Relaxed surfaces of K5As4 (I41/a)

Miller indices refer to the conventional cell with roughly a = 13.8 Å, c = 6.4 Å. A slab's termination, or an adsorbate's site, needn't be the most stable one. Unless it was free, the lattice is the bulk crystal's, which may come from another functional.

A (211) slab (24 As and 30 K atoms, net moment 2 μB), relaxed in r2SCAN+rVV10 with the first 22 atoms held:
54
Lattice="10.1797 0 0 -3.0364 13.2979 0 0 0 29.4416" pbc="T T F"
K 2.711 0.817 12.206
K 6.198 7.64 12.39
K 4.994 11.321 12.626
K 1.338 4.845 12.81
As 1.83 11.736 13.22
K -1.234 10.236 13.519
As 4.816 2.59 13.926
K 7.758 4.343 13.894
As 6.042 0.421 14.211
K 9.659 1.077 14.168
As -0.603 7.148 14.294
As 2.628 2.701 15.148
As 6.162 9.428 15.231
K 2.545 8.772 15.274
K 4.446 5.506 15.548
As 7.388 7.259 15.516
K 0.221 12.911 15.923
As 7.337 11.411 16.221
K 0.686 5.004 16.632
K 4.174 11.826 16.815
K 6.006 2.209 17.052
K -0.686 9.032 17.236
K 2.762 9.52 7.577
K 6.864 7.067 8.343
K 9.547 0.668 8.914
K 0.841 5.815 9.108
As 3.977 7.366 9.627
As 3.911 11.658 9.569
K -1.366 10.183 9.781
As 5.209 9.539 9.917
As 1.34 2.847 10.154
K 4.423 4.327 10.574
As 1.717 11.848 10.705
As 8.16 5.193 10.798
K 6.452 1.312 11.124
As 9.328 3.046 11.259
K 2.091 8.816 11.623
As -0.834 7.194 11.787
As 2.858 2.655 17.654
K -0.066 1.033 17.819
As 2.875 6.803 18.183
K 5.752 8.537 18.317
As 4.044 4.656 18.644
As 7.451 11.299 18.737
K 7.781 5.522 18.868
As 0.684 7.002 19.288
As 6.995 0.31 19.524
K 0.354 12.964 19.661
As 8.227 2.483 19.814
As 5.257 11.489 19.873
K 1.183 4.034 20.333
K 2.657 9.181 20.527
K 5.34 2.782 21.098
K 9.442 0.329 21.865

A (100) slab (16 As and 20 K atoms, net moment 3.3 μB), relaxed in r2SCAN+rVV10 with the first 14 atoms held:
36
Lattice="6.4198 0 0 0 13.6618 0 0 0 28.231" pbc="T T F"
As 6.36 1.253 11.732
As 0.06 8.084 11.732
K 3.077 2.425 11.98
K 3.343 9.256 11.98
As 4.875 6.294 12.449
As 1.545 13.125 12.449
K 1.738 6.046 13.62
K 4.682 12.877 13.62
K 5.617 3.415 14.611
K 0.802 10.246 14.611
K 1.738 0.785 15.602
K 4.682 7.616 15.602
As 4.875 0.537 16.773
As 1.545 7.368 16.773
K 3.878 3.433 7.913
K 2.541 10.264 7.913
K 1.273 0.639 8.686
K 5.147 7.47 8.686
As 4.709 0.54 9.932
As 1.711 7.371 9.932
K 0.191 4.431 10.421
K 6.229 11.262 10.421
As 3.313 5.59 10.648
As 3.106 12.421 10.648
K 3.128 4.434 17.282
K 3.292 11.265 17.282
As 6.393 5.58 17.549
As 0.027 12.411 17.549
As 3.213 1.296 18.517
As 3.207 8.127 18.517
K 6.395 2.463 18.915
K 0.025 9.294 18.915
As 4.817 6.397 19.312
As 1.603 13.228 19.312
K 1.612 6.086 20.367
K 4.808 12.917 20.367

A (110) slab (16 As and 20 K atoms, net moment 3.7 μB), relaxed in r2SCAN+rVV10:
36
Lattice="6.4198 0 0 3.2099 9.6604 0 0 0 34.5896" pbc="T T F"
K 6.134 6.087 7.79
As 3.01 6.685 8.803
K 7.762 9.472 8.761
As 4.639 8.481 9.458
K 1.109 2.434 9.995
As 7.849 5.976 10.58
K 4.634 4.935 11.117
As 6.238 7.784 11.281
K 2.997 8.408 12.228
K 3.366 1.202 12.671
As 6.504 1.889 13.604
K 1.717 4.698 13.733
As 4.872 3.666 14.33
K 5.555 7.25 14.815
As 1.663 1.155 15.404
K 4.947 0.136 16.041
As 3.284 2.929 16.131
K 6.547 3.588 17.12
K 3.083 6.073 17.47
As 6.346 6.731 18.459
K 4.683 9.525 18.548
As 7.966 8.506 19.186
K 4.075 2.411 19.774
As 4.758 5.995 20.259
K 7.912 4.962 20.857
As 3.126 7.771 20.985
K 6.264 8.458 21.918
K 6.633 1.253 22.362
As 3.391 1.876 23.308
K 4.996 4.725 23.473
As 1.781 3.684 24.01
K 8.52 7.226 24.595
As 4.99 1.179 25.131
K 1.868 0.188 25.829
As 6.619 2.975 25.787
K 3.496 3.574 26.8

A (321) slab (32 As and 40 K atoms, net moment 4 μB), relaxed in r2SCAN+rVV10 with the first 34 atoms held:
72
Lattice="10.1797 0 0 5.119 18.0359 0 0 0 30.2868" pbc="T T F"
As 9.576 4.652 12.552
K 10.401 10.639 12.717
K 7.758 1.835 12.853
As 6.162 7.093 12.901
K 2.545 6.468 13.104
K 13.149 13.433 13.175
As 4.816 0.144 13.314
As 7.337 9.258 13.375
As 9.986 13.982 13.649
As 7.388 5.06 13.71
K 4.174 9.807 13.849
K 14.778 16.772 13.92
As 11.161 16.147 14.123
K 4.446 3.369 14.171
K 6.922 12.601 14.306
As 2.628 0.552 14.472
K 9.493 7.201 14.942
K 10.866 3.147 15.345
As 7.552 9.797 15.815
K 8.377 15.784 15.981
K 5.733 6.98 16.116
As 4.137 12.238 16.164
K 6.006 0.542 16.438
K 10.7 11.613 16.367
As 2.791 5.289 16.577
As 5.313 14.403 16.638
As 2.842 1.091 16.912
As 5.364 10.205 16.973
K 12.329 14.951 17.112
K 7.635 3.881 17.183
As 4.018 3.255 17.386
K 2.422 8.514 17.434
K 15.077 17.745 17.569
As 10.783 5.696 17.735
K 10.419 2.024 7.747
K 11.078 10.521 8.577
K 4.547 15.117 8.915
As 6.478 17.639 9.443
K 4.445 0.998 9.743
As 8.015 1.843 9.746
K 4.992 8.417 9.932
As 12.127 13.052 10.116
As 9.257 4 10.167
K 6.197 4.623 10.611
As 14.483 17.937 10.626
K 6.89 11.675 10.691
K 9.192 7.373 10.869
As 3.279 11.106 10.949
K 11.639 16.258 10.917
As 12.294 8.887 11.053
As 9.924 13.448 11.187
K 1.354 2.093 11.614
K 7.888 16.018 11.914
K 7.41 12.366 18.373
K 8.826 8.256 18.673
As 5.375 14.936 19.1
As 8.065 1.462 19.234
As 12.019 17.278 19.338
K 0.987 2.975 19.418
K 3.66 12.126 19.37
K 8.409 16.709 19.595
K 3.982 5.725 19.675
As 10.995 10.447 19.66
As 11.103 6.348 20.12
As 13.351 15.332 20.171
K 5.187 1.931 20.355
As 12.344 8.506 20.54
K 5.735 9.351 20.544
As 8.821 10.745 20.844
K 10.752 13.267 21.371
K 14.4 17.863 21.71
K 9.94 8.324 22.539

A (411) slab (32 As and 40 K atoms, net moment 2 μB), relaxed in r2SCAN+rVV10 with the first 36 atoms held:
72
Lattice="13.6401 0 0 2.3096 14.9173 0 0 0 29.8299" pbc="T T F"
K 6.809 5.222 12.339
K 12.657 8.686 12.305
As 11.176 0.122 12.682
As 15.034 11.123 12.676
K 4.545 11.779 13.094
K 13.281 2.767 13.231
K 3.202 4.464 13.217
As 9.858 7.066 13.242
As 11.097 14.46 13.187
As 15.156 13.434 13.644
K 5.862 1.119 13.669
K 9.424 2.816 13.655
As 13.917 6.04 13.699
K 6.829 8.721 13.791
As 11.529 5.461 14.203
As 9.98 9.378 14.209
K 2.255 0.361 14.547
K 12.357 11.814 14.581
K 8.125 12.151 15.249
K 2.277 8.686 15.283
As 6.644 3.587 15.627
As 10.502 14.587 15.62
K 11.343 0.326 16.039
As 4.255 3.008 16.131
K 8.748 6.232 16.175
K 12.31 7.929 16.161
As 5.326 10.531 16.186
As 8.314 1.981 16.588
K 1.33 4.583 16.613
K 4.892 6.28 16.599
As 9.385 9.504 16.643
K 2.297 12.186 16.736
As 6.997 8.926 17.148
As 5.448 12.842 17.154
K 5.516 0.361 17.525
K 11.363 3.826 17.491
K 5.424 9.334 7.762
K 14.202 8.359 8.833
K 3.655 4.975 9.372
K 11.271 1.874 9.69
K 6.3 14.647 9.678
As 4.431 11.548 9.795
K 8.912 8.309 10.114
As 0.693 3.665 10.237
As 2.04 11.052 10.247
As 5.82 7.579 10.359
K 12.761 12.529 10.686
K 2.665 14.246 10.719
K 11.451 5.408 10.862
As 6.088 10.021 10.858
As 4.613 2.511 11.062
As 14.534 5.944 11.279
As 2.217 2.021 11.357
K 3.157 8.42 11.724
K 8.889 11.837 11.73
K 11.428 12 18.147
K 1.756 0.646 18.253
As 2.047 7.085 18.35
As 3.648 3.242 18.531
As 13.326 6.455 18.795
K 6.626 4.008 18.985
As 14.196 13.698 18.964
As 12.422 1.231 19.157
K 4.314 9.301 19.2
K 7.54 11.359 19.253
As 3.66 5.56 19.473
As 4.55 12.665 19.573
K 9.311 0.594 19.659
As 2.216 12.014 19.857
K 0.906 4.006 20.399
K 14.128 9.111 20.373
K 2.393 14.54 21.642

A (101) slab (16 As and 20 K atoms), relaxed in r2SCAN+rVV10 with the first 18 atoms held:
36
Lattice="10.1797 0 0 1.0121 10.1292 0 0 0 26.223" pbc="T T F"
As 9.868 0.442 10.793
K 5.965 6.457 11.117
K 2.204 5.265 11.204
K 6.704 0.125 11.446
As 5.536 3.32 11.833
As 0.915 8.351 11.941
K 2.752 1.432 11.96
K 9.153 3.677 12.385
As 8.907 7.337 12.633
As 4.31 4.625 13.59
K 4.063 8.284 13.838
K 9.452 0.4 14.263
As 2.122 3.61 14.282
As 7.68 8.641 14.39
K 5.5 1.707 14.777
K 0.832 6.696 15.019
K 7.252 5.504 15.106
As 2.336 1.39 15.429
K 6.632 10.107 7.65
As 5.713 6.987 8.071
K 1.241 2.498 8.3
K 7.131 3.768 8.277
As 3.944 5.366 8.381
As 8.796 0.456 8.575
K 2.53 8.468 8.754
K 9.104 7.466 9.234
As 4.326 3.228 9.644
As 8.89 8.734 16.579
K 4.113 4.495 16.989
K 0.507 3.494 17.469
As 3.408 1.376 17.648
As 9.273 6.595 17.842
K 6.085 8.193 17.946
K 1.796 9.464 17.923
As 7.503 4.974 18.152
K 6.584 1.855 18.573

A (111) slab (32 As and 40 K atoms), relaxed in r2SCAN+rVV10 with the first 36 atoms held:
72
Lattice="15.095 0 0 -2.7303 14.846 0 0 0 27.8656" pbc="T T F"
K 7.818 6.25 11.843
As 11.15 5.77 11.91
K -1.706 10.85 11.928
As 3.552 5.812 12.01
K 6.34 13.767 12.065
As -0.065 14.122 12.266
As 1.249 6.742 12.366
K 2.493 12.13 12.404
K 2.437 2.622 12.566
K 9.927 12.224 12.627
K 9.872 2.716 12.788
As 11.116 8.104 12.827
As 12.43 0.724 12.926
K 6.025 1.079 13.127
As 8.813 9.034 13.182
K 14.071 3.996 13.264
K 4.546 8.596 13.349
As 1.215 9.077 13.282
K -2.459 14.81 14.517
K 5.841 4.564 14.601
As 0.872 14.329 14.583
K -1.208 7.481 14.739
As 8.369 14.372 14.683
As 7.482 7.836 14.939
As 8.796 0.455 15.039
K 10.041 5.844 15.078
K 7.255 11.182 15.239
K 2.38 5.938 15.3
As 3.568 1.818 15.5
K -0.406 11.276 15.461
As 2.152 9.284 15.6
K 10.842 9.639 15.8
As 1.266 2.748 15.856
K 3.793 12.556 15.938
K 12.094 2.31 16.022
As 8.762 2.79 15.955
K 7.374 5.336 8.402
K 1.413 12.998 8.353
K 6.35 14.102 8.445
K 12.268 3.185 9.288
K 3.374 3.968 9.358
As 9.203 12.873 9.548
As 10.365 5.72 9.569
As 11.353 11.927 9.66
K 10.128 8.937 9.843
As 4.137 12.055 9.756
K 2.601 8.847 10.107
As 4.989 6.739 10.182
K 13.6 6.887 10.223
K 6.536 9.961 10.155
K 15.009 0.056 10.318
As 3.657 14.482 10.268
As 4.031 0.43 10.527
As 11.633 0.291 10.603
As 0.786 8.13 17.339
As 8.28 8.269 17.263
K 4.903 8.504 17.547
K 6.313 1.673 17.643
As -1.57 8.924 17.598
As -0.172 1.821 17.683
K 10.646 13.445 17.71
K -0.514 14.559 17.758
K 7.054 14.469 18.022
As -2.05 11.351 18.11
As 5.829 11.479 18.205
As 9.547 2.84 18.297
As 7.979 10.533 18.317
K 1.443 4.592 18.507
K 7.644 5.375 18.577
K 10.832 9.304 19.421
K 12.538 3.224 19.463
K 0.674 10.408 19.513

A (150) slab (32 As and 40 K atoms, net moment 3.5 μB), relaxed in r2SCAN+rVV10 with the first 36 atoms held:
72
Lattice="6.4198 0 0 3.2099 34.831 0 0 0 30.2962" pbc="T T F"
K 8.158 22.252 12.844
As 4.875 23.449 12.858
K 6.553 3.055 12.991
K 5.617 7.368 13.139
As 6.36 18.366 13.144
As 3.15 31.201 13.133
K 6.553 11.681 13.286
As 8.085 26.118 13.419
K 4.948 27.315 13.433
K 1.472 15.554 14.184
As 4.755 16.751 14.198
K 6.286 31.188 14.33
K 4.012 0.67 14.478
As 3.27 11.668 14.484
As 6.48 24.503 14.473
K 3.077 4.983 14.626
As 7.965 19.419 14.759
K 4.682 20.617 14.772
K 1.738 8.856 15.524
As 4.875 10.053 15.537
K 3.343 24.489 15.67
As 6.36 4.97 15.823
As 3.15 17.805 15.812
K 8.827 28.803 15.818
K 3.343 33.116 15.966
As 1.665 12.721 16.099
K 4.948 13.919 16.112
K 1.472 2.157 16.863
As 4.755 3.355 16.877
K 6.286 17.791 17.01
As 6.48 11.106 17.152
K 7.222 22.104 17.158
As 6.48 33.102 17.163
K 6.286 26.417 17.305
As 1.545 6.023 17.438
K 4.682 7.22 17.452
K 3.511 3.69 7.987
K 5.587 34.21 7.968
As 6.638 3.574 9.151
K 3.01 31.546 9.238
K 5.074 0.869 10.205
As 1.831 2.011 10.242
As 6.359 31.681 10.436
K 1.926 5.926 10.628
K 5.517 20.767 10.594
K 6.505 25.098 10.64
As 5.036 4.718 10.696
K 8.016 28.908 11.428
As 4.777 30.127 11.563
As 3.394 3.149 11.831
As 3.242 25.037 11.81
K 2.971 18.164 11.95
As 7.984 32.799 12.02
K 4.721 33.943 12.087
K 4.909 30.36 18.209
K 3.449 11.308 18.347
As 8.066 31.504 18.276
As 3.178 4.435 18.486
As 3.025 26.323 18.465
As 4.853 34.176 18.733
K 4.824 0.565 18.869
As 7.804 24.754 19.6
K 6.334 4.374 19.656
K 0.903 8.705 19.703
K 4.494 23.546 19.668
As 3.271 32.622 19.86
As 4.589 27.462 20.054
K 7.766 28.603 20.091
As 6.201 25.898 21.145
K 6.62 32.757 21.058
K 2.909 25.782 22.31
K 4.043 30.093 22.328

A (150) slab (32 As and 40 K atoms, net moment 6.5 μB), relaxed in r2SCAN+rVV10 with the first 36 atoms held:
72
Lattice="6.4198 0 0 3.2099 34.831 0 0 0 30.1484" pbc="T T F"
K 8.158 22.252 12.844
As 4.875 23.449 12.858
K 6.553 3.055 12.991
K 5.617 7.368 13.139
As 6.36 18.366 13.144
As 3.15 31.201 13.133
K 6.553 11.681 13.286
As 8.085 26.118 13.419
K 4.948 27.315 13.433
K 1.472 15.554 14.184
As 4.755 16.751 14.198
K 6.286 31.188 14.33
K 4.012 0.67 14.478
As 3.27 11.668 14.484
As 6.48 24.503 14.473
K 3.077 4.983 14.626
As 7.965 19.419 14.759
K 4.682 20.617 14.772
K 1.738 8.856 15.524
As 4.875 10.053 15.537
K 3.343 24.489 15.67
As 6.36 4.97 15.823
As 3.15 17.805 15.812
K 8.827 28.803 15.818
K 3.343 33.116 15.966
As 1.665 12.721 16.099
K 4.948 13.919 16.112
K 1.472 2.157 16.863
As 4.755 3.355 16.877
K 6.286 17.791 17.01
As 6.48 11.106 17.152
K 7.222 22.104 17.158
As 6.48 33.102 17.163
K 6.286 26.417 17.305
As 1.545 6.023 17.438
K 4.682 7.22 17.452
K 3.505 3.725 7.993
K 5.53 34.236 7.991
As 6.633 3.586 9.148
K 9.296 31.604 9.194
K 4.13 27.485 9.251
K 5.06 0.876 10.195
As 1.822 2.02 10.234
As 6.295 31.724 10.431
K 1.923 5.939 10.635
K 5.48 20.782 10.571
K 6.722 24.907 10.573
As 5.03 4.72 10.703
K 7.829 28.973 11.515
As 4.694 30.135 11.506
As 3.388 3.146 11.828
As 3.297 25.057 11.794
K 4.078 14.124 11.856
K 2.93 18.223 11.934
As 7.933 32.795 12.035
K 4.675 33.977 12.105
K 4.886 30.33 18.239
K 3.296 11.085 18.262
As 8.048 31.501 18.278
As 3.148 26.38 18.45
As 3.176 4.446 18.488
As 4.814 34.186 18.726
K 4.767 0.583 18.885
K 6.361 4.353 19.598
K 4.626 23.596 19.642
As 7.949 24.782 19.562
As 3.203 32.652 19.844
As 4.759 27.479 20.039
K 8.013 28.671 20.186
K 6.411 32.542 20.946
As 6.36 25.927 21.129
K 3.096 25.798 22.232

A (510) slab (32 As and 40 K atoms, net moment 6.5 μB), relaxed in r2SCAN+rVV10 with the first 37 atoms held:
72
Lattice="6.4198 0 0 3.2099 34.831 0 0 0 29.8405" pbc="T T F"
K 1.472 13.972 12.255
As 3.27 4.905 12.366
As 6.36 0.454 12.571
K 4.948 26.218 12.683
As 4.755 33.389 12.922
K 3.077 1.554 13.044
K 2.407 23.444 13.139
K 6.286 10.503 13.233
As 4.755 13.499 13.355
K 4.948 20.67 13.594
As 3.15 11.603 13.706
As 6.48 7.152 13.911
K 7.891 32.916 14.023
As 4.875 5.256 14.262
K 3.343 8.252 14.384
K 4.012 30.142 14.478
K 6.553 17.201 14.573
As 8.085 20.197 14.694
K 7.891 27.368 14.934
As 3.27 18.301 15.046
As 6.36 13.85 15.251
K 1.738 4.783 15.362
As 1.545 11.954 15.602
K 3.077 14.95 15.723
K 5.617 2.009 15.818
K 6.286 23.9 15.912
As 4.755 26.895 16.034
K 4.948 34.067 16.274
As 3.15 25 16.385
As 6.48 20.548 16.59
K 4.682 11.481 16.702
As 4.875 18.653 16.941
K 3.343 21.649 17.063
K 0.802 8.708 17.158
K 6.553 30.598 17.252
As 8.085 33.594 17.374
K 4.682 5.934 17.613
K 5.804 31.38 7.982
K 8.425 28.445 8.154
K 3.859 3.329 9.246
K 3.577 25.18 9.289
As 5.08 28.144 9.303
K 1.273 0.433 9.464
As 6.663 26.276 9.798
K 2.582 10.085 10.599
K 3.031 31.971 10.563
As 4.704 0.103 10.665
K 5.127 7.127 10.815
As 6.321 33.042 11.027
As 3.421 28.635 11.17
As 8.257 26.724 11.632
K 6.648 29.642 11.705
K 6.586 3.816 11.901
K 3.936 16.862 11.879
As 1.705 6.809 12.003
As 3.247 31.681 17.767
As 6.401 27.272 17.902
K 1.686 18.19 17.956
As 8.002 25.41 18.296
K 3.23 28.345 18.508
K 3.092 2.479 18.634
As 1.519 5.457 18.661
As 6.342 3.554 19.105
As 6.431 33.977 19.236
K 4.786 24.89 19.264
As 4.827 32.115 19.654
K 6.401 0.219 19.848
As 3.118 5.907 20.518
K 8.029 31.605 20.626
As 4.741 4.048 20.984
K 6.233 6.971 21.006
K 1.526 3.566 21.975
